Relaxed structures: R-3m Bi(0001) on Fddd RuGa2(001)

1 cell of Bi(0001) on 1 of RuGa2(001), with [11-20] along [110]; the film is strained by +4.2% and +4.1% in the plane and −5.7% along its normal. The learned potential PET-MAD placed the film on the substrate, for up to three pairs of terminations. DFT then relaxed up to 6 Å on each side of the interface, with the rest of the substrate held and the rest of the film rigid, and the same atoms of each slab alone.

The interface (Bi6Ga22Ru11), relaxed in r2SCAN+rVV10:
39
Lattice="4.7109 0 0 2.3522 4.0816 0 0 0 48" pbc="T T F"
Ga 3.567 0.659 7.169
Ga 3.492 3.422 7.166
Ru 5.883 2.041 7.391
Ga 2.347 1.336 9.44
Ga 4.704 2.746 9.44
Ru 7.06 4.079 9.523
Ga 4.688 1.357 11.628
Ga 2.375 2.723 11.627
Ru 2.354 0 11.663
Ga 1.195 0.691 13.797
Ru 3.532 2.041 13.797
Ga 5.868 3.391 13.797
Ga 3.55 0.691 15.964
Ru 1.176 2.041 15.964
Ga 3.513 3.391 15.964
Ru 0 0 18.131
Ga 2.337 1.35 18.131
Ga 4.726 2.731 18.131
Ru 2.356 0 20.298
Ga 4.692 1.35 20.298
Ga 2.371 2.731 20.298
Ga 1.195 0.691 22.465
Ru 3.532 2.041 22.465
Ga 5.868 3.391 22.465
Ga 3.551 0.689 24.631
Ru 1.176 2.042 24.627
Ga 3.516 3.392 24.634
Ru 0 0.001 26.796
Ga 2.34 1.361 26.799
Ga 4.724 2.714 26.807
Ru 2.363 0 28.943
Ga 4.711 1.334 29.044
Ga 2.361 2.743 29.025
Bi 2.368 0.004 31.636
Bi 2.306 2.681 33.147
Bi 4.768 1.379 35.317
Bi 4.707 4.066 36.847
Bi 2.351 2.714 39.315
Bi 4.708 1.35 40.825

The strained slab of R-3m Bi(0001) alone (Bi6), relaxed in r2SCAN+rVV10:
6
Lattice="4.7109 0 0 2.3522 4.0816 0 0 0 23.04" pbc="T T F"
Bi 2.39 0.015 6.804
Bi 2.38 2.73 8.359
Bi 4.727 1.362 10.733
Bi 4.716 4.077 12.258
Bi 2.36 2.725 14.726
Bi 4.717 1.362 16.236
